Relaxed structures from a DFT study of the 180° domain wall on (11-20) in R3c Li0.909Na0.091NbO3

They can include metastable forms and reference structures, such as a clean host or a free molecule. Learned potentials proposed many of the starting structures, and made any amorphous part.

The alloy with the wall at one place (40 Li, 4 Na, 44 Nb and 132 O atoms), relaxed in r2SCAN+rVV10:
220
Lattice="9.2234 2.9765 0.0017 -9.2234 5.953 -0.002 4.6165 1.4869 28.3119" pbc="T T T"
O 3.074 4.688 0.174
O -6.172 5.414 0.184
O -1.584 2.3 0.261
O -1.526 7.881 0.301
O -1.45 5.037 0.635
O 3.198 2.01 0.866
Nb 1.779 0.576 1.3
Nb -2.791 3.566 1.301
Li 0.228 3.613 1.305
Nb 4.159 3.558 1.3
Li 7.11 3.59 1.268
Na 2.696 6.545 1.264
Li -4.434 6.581 1.305
Nb -0.508 6.554 1.26
O 5.465 5.049 1.953
O 0.853 7.998 1.952
O 0.828 1.927 2.232
O 5.506 2.283 2.243
O 0.869 5.285 2.212
O -3.77 4.901 2.268
O -1.443 3.411 2.836
O -6.095 6.314 2.895
O -1.412 6.754 2.932
O 3.234 3.852 2.952
O 7.795 3.518 3.187
O 3.238 6.482 3.374
Nb -0.531 2.053 3.839
Li 2.493 2.126 3.848
Nb 1.787 5.061 3.847
Nb 6.407 2.077 3.887
Nb -5.104 5.069 3.91
Li -2.086 5.067 3.881
Li 4.777 5.062 3.884
Li 0.177 7.999 3.871
O 0.926 3.479 4.366
O -3.707 6.494 4.54
O 0.875 0.804 4.799
O -3.685 3.775 4.8
O 5.506 3.4 4.875
O 0.876 6.356 4.884
O -1.399 7.9 5.442
O -1.422 2.278 5.48
O 3.145 4.864 5.497
O -5.999 5.26 5.568
O 3.181 2.039 5.783
O -1.415 5.033 5.813
Na 0.337 3.569 6.45
Li 7.091 3.57 6.449
Nb -7.426 6.51 6.436
Nb -2.827 3.557 6.459
Nb 4.07 3.555 6.462
Li -4.416 6.534 6.482
Li 2.476 6.517 6.476
Nb -0.535 6.56 6.463
O 5.505 5.002 7.094
O 0.881 7.996 7.095
O 5.503 2.268 7.378
O 0.927 5.405 7.44
O -3.688 4.894 7.459
O 0.945 1.809 7.551
O -1.415 3.369 8.036
O -5.986 6.381 8.015
O 3.169 3.748 8.097
O -1.428 6.748 8.111
O 7.805 3.513 8.372
O 3.24 6.492 8.362
Nb -0.528 2.043 9.042
Li 2.475 2.053 9.012
Nb 6.38 2.064 9.032
Nb -5.134 5.046 9.023
Li -2.118 5.034 9.025
Li 4.801 5.079 9.024
Li 0.181 8.021 9.033
Nb 1.795 5.072 9.079
O 0.88 3.539 9.668
O -3.729 6.504 9.702
O 5.514 3.431 10.011
O 10.103 3.743 9.97
O 5.528 6.758 9.954
O 0.905 6.412 10.063
O 3.235 4.931 10.555
O -1.416 7.874 10.594
O 3.161 8.204 10.647
O 7.823 5.241 10.702
O -1.406 5.009 10.933
O 3.169 2.054 10.951
Li 7.092 3.545 11.606
Li 0.207 3.579 11.614
Nb 4.104 3.557 11.562
Li -4.413 6.541 11.642
Nb -0.539 6.532 11.6
Li 2.474 6.51 11.609
Nb 6.418 6.518 11.599
Nb 1.78 9.468 11.603
O 5.518 5.022 12.245
O 0.854 7.995 12.283
O 5.465 2.318 12.532
O 0.861 5.282 12.531
O 0.882 1.894 12.612
O -3.678 4.881 12.639
O -5.97 6.279 13.052
O -1.394 3.42 13.172
O 3.184 3.939 13.155
O -1.483 6.767 13.226
O 7.77 3.543 13.514
O 3.144 6.524 13.514
Nb 8.736 5.031 14.142
Li -2.07 5.078 14.098
Li 4.75 5.061 14.126
Na 2.689 2.094 14.156
Nb 6.403 2.079 14.214
Nb 1.774 5.082 14.205
Nb 4.143 7.97 14.15
Li 0.147 8.08 14.171
O 0.854 3.562 14.813
O -3.793 6.545 14.819
O 5.316 3.41 15.124
O 0.742 6.431 15.126
O 9.97 3.778 15.184
O 5.349 6.723 15.161
O 3.074 4.866 15.75
O -1.54 7.869 15.742
O 7.688 5.237 15.786
O 3.079 8.243 15.774
O -1.647 5.115 16.076
O 2.958 2.137 16.287
Nb 6.65 6.585 16.709
Nb 1.999 9.533 16.744
Li 1.329 3.551 16.794
Li 8.268 3.579 16.754
Nb 4.318 3.652 16.795
Li 3.67 6.549 16.751
Li -3.318 6.559 16.788
Nb -0.306 6.597 16.776
O 5.274 5.141 17.424
O 0.64 8.089 17.432
O 5.253 2.267 17.734
O 9.865 4.863 17.69
O 0.63 5.232 17.719
O 5.278 7.856 17.669
O 2.951 3.787 18.325
O -1.687 6.733 18.276
O 7.557 6.369 18.38
O 2.916 9.299 18.43
O 7.558 3.64 18.633
O 2.947 6.613 18.635
Li 3.62 2.094 19.282
Nb 6.647 2.152 19.291
Li -0.984 5.087 19.28
Nb 2.031 5.136 19.309
Li 5.956 5.128 19.315
Nb 8.955 5.119 19.32
Li 1.347 8.094 19.326
Nb 4.35 8.097 19.299
O 0.63 3.651 19.965
O -3.981 6.627 19.958
O 5.245 3.41 20.209
O 0.624 6.388 20.2
O 9.832 3.759 20.316
O 5.207 6.734 20.306
O 2.932 4.895 20.95
O 7.517 5.235 20.852
O -1.673 7.874 20.923
O 2.923 8.215 20.887
O 2.932 2.155 21.195
O -1.682 5.137 21.159
Li 8.268 3.611 21.844
Li -3.268 6.576 21.849
Li 3.656 6.592 21.847
Nb 6.659 6.607 21.834
Nb 2.042 9.572 21.844
Li 1.34 3.605 21.869
Nb 4.35 3.628 21.861
Nb -0.263 6.59 21.871
O 5.25 5.125 22.526
O 0.623 8.105 22.522
O 5.214 2.255 22.837
O 9.847 4.896 22.766
O 0.626 5.244 22.845
O 5.237 7.861 22.778
O 2.926 3.757 23.415
O 7.593 6.421 23.448
O -1.712 6.71 23.359
O 2.922 9.361 23.52
O 7.568 3.629 23.746
O 2.936 6.622 23.748
Li 3.647 2.137 24.417
Li -0.957 5.128 24.417
Nb 2.054 5.114 24.413
Li 5.934 5.087 24.442
Nb 8.962 5.138 24.416
Nb -2.579 8.081 24.364
Li 1.317 8.072 24.435
Nb 4.323 8.108 24.411
O 0.656 3.646 25.087
O -3.982 6.611 25.069
O 0.657 6.361 25.326
O 5.274 3.367 25.354
O 9.87 3.801 25.441
O 5.196 6.742 25.438
O 7.474 5.336 25.818
O 2.984 4.88 26.049
O -1.639 7.724 25.951
O 2.933 8.215 25.995
O 12.198 5.125 26.326
O 7.606 8.084 26.363
Li 3.592 6.57 26.945
Nb 6.578 6.624 26.931
Li 1.337 3.565 27.008
Nb 4.32 3.608 27.016
Na 8.035 3.618 27.02
Nb 11.245 3.63 26.972
Li -3.224 6.575 26.959
Nb -0.248 6.586 27.004
O 5.291 5.091 27.632
O 0.708 8.075 27.63
O 5.394 2.277 27.952
O 10.055 4.855 28.043
O 0.735 5.227 27.983
O 5.407 7.85 27.987

The alloy with the wall at one place (40 Li, 4 Na, 44 Nb and 132 O atoms), relaxed in r2SCAN+rVV10:
220
Lattice="9.2234 2.9765 -0.0025 -9.2234 5.953 0.0019 4.6038 1.4859 28.3099" pbc="T T T"
O -1.569 2.278 0.3
O 3.037 4.872 0.329
O -6.176 5.27 0.304
O -1.568 7.886 0.343
O -1.46 5.032 0.633
O 3.163 2.047 0.841
Nb -2.797 3.541 1.327
Li 0.211 3.586 1.345
Nb 4.116 3.587 1.303
Li 7.074 3.591 1.313
Nb -0.53 6.535 1.266
Li 2.447 6.566 1.305
Nb -7.425 6.496 1.359
Li -4.43 6.591 1.352
O 5.475 5.029 1.986
O 0.846 7.979 1.983
O 5.477 2.304 2.246
O 0.839 5.263 2.227
O 0.865 1.924 2.291
O -3.735 4.909 2.276
O -1.42 3.409 2.833
O -6.056 6.355 2.88
O -1.438 6.753 2.936
O 3.199 3.817 2.986
O 7.784 3.527 3.191
O 3.17 6.505 3.191
Li 2.498 2.095 3.842
Li -2.124 5.057 3.835
Nb -0.532 2.04 3.852
Nb -5.135 5.005 3.863
Nb 1.767 5.023 3.856
Li 4.771 5.025 3.881
Nb -2.837 8 3.879
Li 0.159 7.994 3.873
O 0.874 3.516 4.516
O -3.736 6.491 4.521
O 0.873 0.781 4.765
O -3.73 3.754 4.757
O 5.509 3.409 4.872
O 0.91 6.385 4.863
O 3.194 4.905 5.442
O -1.4 7.883 5.409
O -1.435 2.267 5.483
O -6.037 5.248 5.504
O -1.424 5.005 5.717
O 3.186 2.035 5.751
Nb 4.074 3.549 6.402
Nb -2.844 3.553 6.428
Li 0.164 3.569 6.411
Li 7.074 3.555 6.4
Nb -7.456 6.516 6.419
Li -4.449 6.537 6.422
Nb -0.541 6.512 6.393
Li 2.46 6.529 6.405
O 5.493 5.016 7.08
O 0.868 7.994 7.081
O 5.493 2.269 7.318
O 0.881 5.261 7.339
O 0.903 1.934 7.395
O -3.733 4.899 7.401
O -1.395 3.434 7.916
O -6.033 6.385 7.972
O -1.474 6.7 8.008
O 3.191 3.757 8.073
O 7.772 3.536 8.303
O 3.181 6.498 8.306
Nb -0.53 2.063 8.925
Li 2.468 2.053 8.972
Nb -5.158 5.029 8.969
Li -2.15 5.015 8.977
Nb 1.796 5.01 8.973
Li 4.8 5.051 8.997
Nb -2.848 7.985 8.969
Li 0.181 8.034 8.996
O 0.873 3.531 9.628
O -3.763 6.499 9.64
O 10.063 3.799 9.912
O 5.462 6.761 9.885
O 5.47 3.37 9.99
O 0.92 6.375 10.001
O -1.361 7.786 10.379
O 3.186 4.902 10.546
O 7.753 5.396 10.507
O 3.132 8.239 10.607
O 3.14 2.04 10.881
O -1.489 5.035 10.92
Nb 4.101 3.53 11.531
Li 0.11 3.564 11.524
Nb -0.468 6.502 11.485
Li 2.532 6.55 11.497
Na 7.293 3.552 11.576
Nb 6.363 6.54 11.565
Li -4.441 6.586 11.557
Nb 1.799 9.506 11.569
O 5.404 5.049 12.187
O 0.824 8.026 12.191
O 0.723 1.9 12.521
O -3.851 4.929 12.527
O 5.296 2.312 12.584
O 0.699 5.27 12.555
O -1.581 6.938 13.048
O -1.555 3.237 13.052
O -6.15 6.369 13.13
O 3.019 3.758 13.162
O 2.938 6.605 13.508
O 7.522 3.663 13.728
Li 3.613 2.091 14.13
Na -1.18 5.086 14.135
Nb 1.994 5.082 14.116
Li 5.928 5.048 14.176
Nb 8.937 5.09 14.172
Li 1.261 8.023 14.174
Nb -2.656 8.068 14.181
Nb 4.286 8.077 14.164
O 0.635 3.628 14.81
O -3.965 6.591 14.83
O 5.192 3.369 15.07
O 0.635 6.372 15.117
O 5.289 6.759 15.089
O 9.857 3.725 15.153
O 7.588 5.32 15.745
O 2.936 8.223 15.719
O 2.87 4.857 15.79
O -1.708 7.81 15.832
O 2.908 2.139 16.063
O -1.736 5.176 16.228
Li 1.291 3.635 16.727
Nb 4.285 3.581 16.716
Li 8.209 3.586 16.727
Li 3.596 6.537 16.736
Nb 2.008 9.557 16.732
Li -3.261 6.575 16.768
Nb -0.273 6.596 16.754
Nb 6.617 6.589 16.756
O 5.159 5.166 17.23
O 0.612 8.124 17.412
O 5.22 2.311 17.743
O 9.834 4.89 17.655
O 5.188 7.841 17.684
O 0.601 5.249 17.752
O 2.919 3.766 18.315
O 7.516 6.362 18.394
O -1.685 6.736 18.359
O 2.899 9.37 18.385
O 7.527 3.633 18.665
O 2.915 6.609 18.666
Li -0.99 5.085 19.307
Nb 2.018 5.094 19.323
Na 5.758 5.085 19.323
Nb 8.941 5.089 19.31
Nb -2.572 8.058 19.341
Li 1.284 8.073 19.342
Nb 4.294 8.109 19.324
Li 3.628 2.143 19.353
O 0.604 3.638 19.965
O -4.006 6.625 19.962
O 0.609 6.372 20.243
O 5.162 3.26 20.313
O 9.802 3.757 20.319
O 5.148 6.85 20.427
O 7.525 5.27 20.904
O 2.857 8.241 20.878
O 2.934 4.886 20.958
O -1.69 7.881 20.983
O -1.704 5.144 21.213
O 2.862 2.159 21.258
Li 1.298 3.586 21.898
Nb 4.305 3.594 21.948
Li 8.223 3.617 21.899
Li -3.3 6.57 21.894
Nb -0.277 6.574 21.902
Li 3.623 6.603 21.873
Nb 6.647 6.605 21.895
Nb 1.996 9.564 21.907
O 5.238 5.111 22.543
O 0.593 8.103 22.562
O 9.792 4.884 22.801
O 5.178 2.225 22.923
O 0.606 5.235 22.886
O 5.228 7.87 22.862
O -1.725 6.708 23.418
O 2.889 3.745 23.466
O 7.553 6.418 23.526
O 2.894 9.349 23.557
O 7.529 3.624 23.826
O 2.913 6.616 23.793
Nb -2.605 8.053 24.429
Li 3.622 2.121 24.483
Li -0.98 5.13 24.468
Nb 2.023 5.117 24.474
Li 5.91 5.08 24.504
Nb 8.929 5.132 24.463
Li 1.277 8.055 24.49
Nb 4.3 8.093 24.474
O 0.638 3.63 25.127
O -4.027 6.609 25.138
O 5.25 3.366 25.411
O 0.627 6.335 25.387
O 9.835 3.786 25.472
O 5.163 6.741 25.516
O 7.467 5.348 25.917
O -1.69 7.685 26.03
O 2.878 8.207 26.042
O 2.971 4.863 26.089
O 12.165 5.112 26.383
O 7.572 8.075 26.379
Li 1.346 3.546 27.032
Na 8.029 3.582 27.021
Nb 11.202 3.623 27.014
Li 3.56 6.549 26.968
Li -3.258 6.566 27.007
Nb 6.569 6.632 27.013
Nb 4.319 3.594 27.077
Nb -0.293 6.545 27.081
O 5.283 5.083 27.693
O 0.637 8.063 27.675
O 5.399 2.263 27.996
O 9.966 4.871 28.048
O 0.749 5.195 27.989
O 5.371 7.881 28.033

The alloy with the wall at one place (40 Li, 4 Na, 44 Nb and 132 O atoms), relaxed in r2SCAN+rVV10:
220
Lattice="9.2234 2.9765 0 -9.2234 5.953 0 4.5966 1.4838 28.3112" pbc="T T T"
O -1.57 2.277 0.303
O 3.042 4.868 0.328
O -6.176 5.268 0.306
O -1.564 7.883 0.342
O -1.459 5.028 0.633
O 3.165 2.043 0.843
Nb -2.796 3.536 1.324
Li 0.218 3.584 1.345
Nb 4.121 3.58 1.307
Li 7.075 3.586 1.313
Nb -0.528 6.53 1.267
Li 2.449 6.561 1.306
Nb -7.423 6.491 1.357
Li -4.424 6.59 1.353
O 5.474 5.029 1.989
O 0.846 7.978 1.984
O 5.482 2.304 2.244
O 0.844 5.263 2.224
O 0.866 1.922 2.296
O -3.734 4.906 2.284
O -1.42 3.409 2.837
O -6.056 6.352 2.885
O -1.442 6.748 2.931
O 3.194 3.814 2.98
O 7.787 3.53 3.187
O 3.174 6.507 3.191
Nb -0.532 2.04 3.849
Li 2.492 2.092 3.836
Li -2.13 5.053 3.834
Nb -5.127 5.002 3.861
Nb 1.769 5.022 3.859
Li 4.768 5.029 3.887
Nb -2.833 8 3.881
Li 0.154 7.996 3.874
O 0.867 3.521 4.519
O -3.74 6.496 4.525
O 0.871 0.787 4.769
O -3.731 3.764 4.773
O 5.511 3.415 4.863
O 0.91 6.394 4.851
O 3.199 4.904 5.426
O -1.394 7.881 5.392
O -1.446 2.264 5.485
O -6.041 5.248 5.513
O 3.177 2.035 5.739
O -1.436 5.009 5.71
Nb -2.827 3.532 6.438
Nb 4.075 3.535 6.393
Li 7.067 3.527 6.393
Li 0.178 3.582 6.418
Nb -7.442 6.495 6.41
Li -4.431 6.548 6.426
Nb -0.534 6.497 6.386
Li 2.45 6.505 6.398
O 5.477 5.023 7.084
O 0.851 8.006 7.077
O 5.477 2.286 7.307
O 0.869 5.277 7.317
O 0.893 1.933 7.399
O -3.739 4.891 7.434
O -1.401 3.446 7.915
O 3.154 3.773 8.042
O -6.055 6.405 7.982
O -1.501 6.731 7.985
O 7.762 3.534 8.287
O 3.149 6.514 8.285
Nb -0.486 2.035 8.895
Li 2.506 2.095 8.933
Nb -5.139 5.02 8.941
Li -2.081 5.071 8.923
Nb 1.801 5.022 8.988
Li 4.77 5.076 8.972
Nb -2.845 7.994 8.982
Li 0.118 8.058 8.959
O 0.837 3.554 9.613
O -3.801 6.523 9.626
O 5.383 3.411 9.948
O 0.774 6.404 9.907
O 9.94 3.808 9.963
O 5.294 6.757 9.979
O 7.622 5.362 10.445
O -1.504 7.755 10.419
O 3.076 4.879 10.538
O 3.042 8.208 10.591
O 2.951 2.132 10.909
O -1.659 5.124 10.945
Nb -2.633 3.615 11.499
Nb -7.208 6.572 11.529
Nb -0.268 6.591 11.524
Li 1.279 3.56 11.602
Nb 4.298 3.618 11.567
Na 8.064 3.589 11.599
Li 3.613 6.529 11.555
Li -3.289 6.574 11.609
O 5.239 5.118 12.207
O 0.669 8.081 12.205
O 0.673 1.883 12.534
O -3.937 4.896 12.514
O 0.627 5.244 12.537
O 5.22 2.282 12.559
O -1.708 6.912 13.005
O -1.695 3.217 13.122
O 2.91 3.774 13.104
O -6.297 6.359 13.205
O 2.938 6.619 13.489
O 7.507 3.67 13.693
Li 3.584 2.112 14.108
Na -1.169 5.093 14.112
Nb 2.016 5.108 14.133
Li 5.967 5.102 14.124
Li 1.326 8.086 14.134
Nb 4.332 8.074 14.137
Nb 6.593 2.13 14.188
Nb 8.972 5.088 14.165
O 0.62 3.646 14.801
O -3.99 6.61 14.814
O 5.166 3.378 15.034
O 0.623 6.392 15.088
O 5.274 6.776 15.113
O 9.837 3.738 15.176
O 2.928 8.219 15.739
O 2.879 4.875 15.776
O 7.579 5.308 15.762
O -1.706 7.823 15.816
O 2.895 2.151 16.067
O -1.737 5.179 16.216
Li 1.297 3.606 16.724
Nb 4.302 3.566 16.704
Li 8.235 3.599 16.735
Nb -0.261 6.582 16.747
Li 3.625 6.555 16.737
Nb 2.026 9.538 16.732
Li -3.267 6.556 16.761
Nb 6.633 6.577 16.759
O 5.165 5.156 17.225
O 0.61 8.118 17.408
O 5.235 2.302 17.723
O 9.831 4.889 17.666
O 0.617 5.244 17.733
O 5.191 7.839 17.691
O 2.932 3.771 18.305
O -1.674 6.739 18.347
O 7.521 6.371 18.405
O 2.902 9.376 18.398
O 7.528 3.634 18.668
O 2.918 6.611 18.667
Li -0.987 5.087 19.313
Nb 2.031 5.09 19.321
Na 5.759 5.086 19.322
Nb 8.948 5.09 19.313
Nb -2.562 8.055 19.337
Li 1.287 8.072 19.342
Nb 4.3 8.108 19.326
Li 3.627 2.142 19.356
O 0.614 3.643 19.964
O -3.996 6.626 19.959
O 0.613 6.368 20.238
O 5.167 3.256 20.307
O 9.805 3.756 20.326
O 5.152 6.849 20.432
O 7.528 5.269 20.91
O 2.862 8.239 20.883
O 2.946 4.885 20.954
O -1.68 7.878 20.979
O -1.699 5.144 21.215
O 2.867 2.159 21.259
Li 1.304 3.583 21.897
Nb 4.313 3.591 21.946
Li 8.232 3.616 21.898
Li -3.293 6.566 21.893
Nb -0.268 6.571 21.9
Li 3.63 6.604 21.875
Nb 6.652 6.604 21.896
Nb 2.001 9.563 21.906
O 5.244 5.107 22.544
O 0.599 8.099 22.564
O 9.797 4.883 22.803
O 5.186 2.222 22.921
O 0.614 5.232 22.884
O 5.232 7.869 22.864
O -1.717 6.707 23.418
O 2.897 3.745 23.465
O 7.558 6.418 23.529
O 2.897 9.348 23.559
O 7.533 3.622 23.826
O 2.918 6.614 23.794
Nb -2.599 8.05 24.425
Li 3.625 2.118 24.482
Li -0.976 5.127 24.468
Nb 2.029 5.114 24.473
Li 5.915 5.081 24.505
Nb 8.933 5.132 24.465
Li 1.284 8.055 24.491
Nb 4.304 8.092 24.476
O 0.642 3.629 25.128
O -4.022 6.609 25.139
O 5.254 3.365 25.412
O 0.632 6.334 25.389
O 9.838 3.784 25.474
O 5.166 6.739 25.516
O 7.469 5.346 25.917
O -1.687 7.685 26.032
O 2.88 8.205 26.042
O 2.974 4.861 26.091
O 12.169 5.111 26.383
O 7.576 8.074 26.379
Li 1.347 3.545 27.029
Na 8.032 3.582 27.023
Nb 11.206 3.622 27.015
Li 3.564 6.549 26.968
Li -3.258 6.565 27.005
Nb 6.574 6.63 27.016
Nb 4.323 3.593 27.075
Nb -0.29 6.546 27.078
O 5.285 5.08 27.694
O 0.639 8.061 27.678
O 5.399 2.262 27.999
O 9.969 4.869 28.048
O 0.749 5.194 27.991
O 5.373 7.878 28.031

The alloy with the wall at one place (40 Li, 4 Na, 44 Nb and 132 O atoms), relaxed in r2SCAN+rVV10:
220
Lattice="9.2234 2.9765 0 -9.2234 5.953 0 4.5966 1.4838 28.3112" pbc="T T T"
O -1.557 2.286 0.299
O 3.048 4.879 0.328
O -6.164 5.278 0.302
O -1.558 7.892 0.341
O -1.45 5.037 0.633
O 3.173 2.054 0.84
Nb -2.788 3.548 1.323
Li 0.22 3.594 1.342
Nb 4.125 3.594 1.3
Li 7.083 3.598 1.31
Nb -0.521 6.544 1.263
Li -4.42 6.598 1.348
Li 2.455 6.573 1.302
Nb -7.416 6.504 1.354
O 5.485 5.035 1.985
O 0.858 7.986 1.981
O 5.487 2.309 2.244
O 0.849 5.269 2.226
O 0.873 1.929 2.29
O -3.727 4.914 2.276
O -1.412 3.417 2.835
O -6.048 6.364 2.881
O -1.425 6.76 2.935
O 3.211 3.824 2.984
O 7.793 3.535 3.19
O 3.178 6.513 3.19
Nb -0.526 2.05 3.85
Li 2.508 2.106 3.842
Li -2.113 5.068 3.834
Nb -5.127 5.014 3.86
Nb 1.777 5.029 3.855
Li 4.777 5.027 3.881
Nb -2.829 8.008 3.874
Li 0.165 7.997 3.869
O 0.886 3.518 4.513
O -3.723 6.493 4.518
O 0.879 0.784 4.765
O -3.725 3.755 4.758
O 5.519 3.412 4.869
O 0.921 6.391 4.859
O 3.206 4.909 5.439
O -1.39 7.888 5.408
O -1.419 2.275 5.488
O -6.022 5.256 5.508
O -1.419 5.007 5.721
O 3.194 2.035 5.753
Nb -2.841 3.559 6.423
Li 0.175 3.569 6.403
Nb 4.081 3.553 6.405
Li 7.085 3.559 6.405
Nb -7.449 6.519 6.411
Li -4.432 6.541 6.416
Nb -0.533 6.518 6.391
Li 2.474 6.533 6.405
O 5.509 5.014 7.076
O 0.884 7.993 7.078
O 5.504 2.266 7.316
O 0.89 5.254 7.327
O 0.912 1.93 7.401
O -3.728 4.898 7.405
O -1.391 3.439 7.932
O -6.031 6.393 7.988
O -1.447 6.707 8.009
O 3.211 3.765 8.069
O 7.794 3.535 8.315
O 3.193 6.503 8.314
Nb -0.522 2.081 8.923
Li 2.493 2.086 8.979
Nb -5.158 5.047 8.972
Li -2.13 5.049 8.975
Nb 1.786 5.035 8.971
Li 4.786 5.025 8.984
Nb -2.849 8.002 8.974
Li 0.169 8.015 8.993
O 0.904 3.521 9.627
O -3.733 6.481 9.637
O 10.085 3.784 9.93
O 5.481 6.733 9.877
O 5.483 3.37 9.973
O 0.931 6.378 9.987
O -1.347 7.773 10.396
O 3.208 4.891 10.544
O 7.797 5.373 10.53
O 3.181 8.223 10.635
O 3.184 2.027 10.899
O -1.463 5.019 10.935
Nb -0.493 6.508 11.527
Li 2.485 6.511 11.55
Nb 6.355 6.53 11.527
Li 0.161 3.54 11.562
Na 7.241 3.538 11.58
Nb 4.062 3.551 11.564
Li -4.423 6.556 11.581
Nb 1.796 9.494 11.554
O 5.446 5.031 12.201
O 0.873 8.006 12.204
O 5.439 2.302 12.529
O 0.834 5.273 12.5
O 0.897 1.884 12.612
O -3.755 4.885 12.557
O -1.412 3.244 13.025
O -6.025 6.381 13.139
O -1.453 6.936 13.102
O 3.107 3.787 13.182
O 3.141 6.516 13.488
O 7.778 3.517 13.684
Li 2.547 2.081 14.08
Na -1.923 5.065 14.108
Li 4.797 5.113 14.127
Nb 4.117 8.006 14.137
Li 0.127 8.067 14.102
Nb 6.369 2.088 14.191
Nb 8.764 5.036 14.158
Nb 1.799 5.068 14.193
O 0.799 3.574 14.803
O -3.778 6.523 14.808
O 5.312 3.433 15.081
O 0.684 6.395 15.1
O 5.378 6.78 15.117
O 9.993 3.755 15.165
O 3.017 4.883 15.714
O 7.708 5.284 15.792
O -1.585 7.809 15.791
O 3.077 8.204 15.786
O 2.952 2.134 16.075
O -1.655 5.128 16.254
Nb 4.283 3.57 16.74
Nb 6.613 6.566 16.731
Nb 2.01 9.54 16.703
Li 1.271 3.588 16.778
Li 8.22 3.559 16.76
Li -3.255 6.535 16.786
Li 3.647 6.514 16.756
Nb -0.301 6.617 16.773
O 5.205 5.138 17.253
O 0.66 8.112 17.422
O 5.259 2.289 17.72
O 9.889 4.873 17.688
O 0.644 5.25 17.741
O 5.259 7.826 17.713
O 2.949 3.776 18.286
O -1.656 6.739 18.346
O 7.544 6.333 18.396
O 2.932 9.356 18.399
O 7.554 3.623 18.669
O 2.963 6.601 18.662
Li -0.991 5.065 19.291
Nb 2.024 5.12 19.311
Na 5.779 5.105 19.338
Nb 8.954 5.108 19.313
Nb -2.561 8.07 19.348
Li 1.316 8.111 19.344
Nb 4.31 8.13 19.319
Li 3.619 2.131 19.352
O 0.629 3.646 19.967
O -3.974 6.63 19.97
O 0.642 6.383 20.238
O 5.184 3.26 20.298
O 9.809 3.763 20.338
O 5.16 6.864 20.446
O 2.953 4.879 20.941
O 7.54 5.272 20.915
O 2.873 8.24 20.884
O -1.666 7.882 20.978
O -1.679 5.148 21.208
O 2.882 2.159 21.253
Li 1.322 3.591 21.891
Nb 4.317 3.6 21.942
Li 8.249 3.626 21.895
Li -3.282 6.574 21.898
Nb -0.257 6.577 21.901
Li 3.641 6.606 21.864
Nb 6.659 6.615 21.889
Nb 2.008 9.567 21.898
O 5.251 5.111 22.539
O 0.609 8.103 22.567
O 9.812 4.893 22.805
O 5.196 2.232 22.916
O 0.625 5.238 22.88
O 5.25 7.88 22.87
O -1.707 6.716 23.412
O 2.907 3.753 23.459
O 7.563 6.424 23.529
O 2.904 9.354 23.559
O 7.545 3.63 23.822
O 2.931 6.619 23.79
Nb -2.591 8.062 24.422
Li 3.632 2.127 24.478
Li -0.971 5.136 24.467
Nb 2.039 5.124 24.472
Li 5.923 5.092 24.5
Nb 8.941 5.144 24.459
Li 1.29 8.066 24.49
Nb 4.31 8.105 24.472
O 0.652 3.639 25.126
O -4.014 6.619 25.137
O 5.265 3.373 25.408
O 0.643 6.341 25.384
O 9.845 3.795 25.473
O 5.172 6.75 25.518
O 7.478 5.355 25.918
O -1.676 7.692 26.025
O 2.888 8.213 26.043
O 2.986 4.869 26.087
O 12.178 5.12 26.381
O 7.584 8.083 26.377
Li 1.357 3.553 27.026
Na 8.04 3.588 27.019
Nb 11.212 3.632 27.01
Li -3.247 6.573 27.001
Li 3.572 6.558 26.966
Nb 6.579 6.639 27.009
Nb 4.332 3.601 27.074
Nb -0.282 6.553 27.077
O 5.295 5.089 27.692
O 0.648 8.07 27.674
O 5.41 2.268 27.993
O 9.978 4.879 28.048
O 0.76 5.202 27.986
O 5.382 7.888 28.033
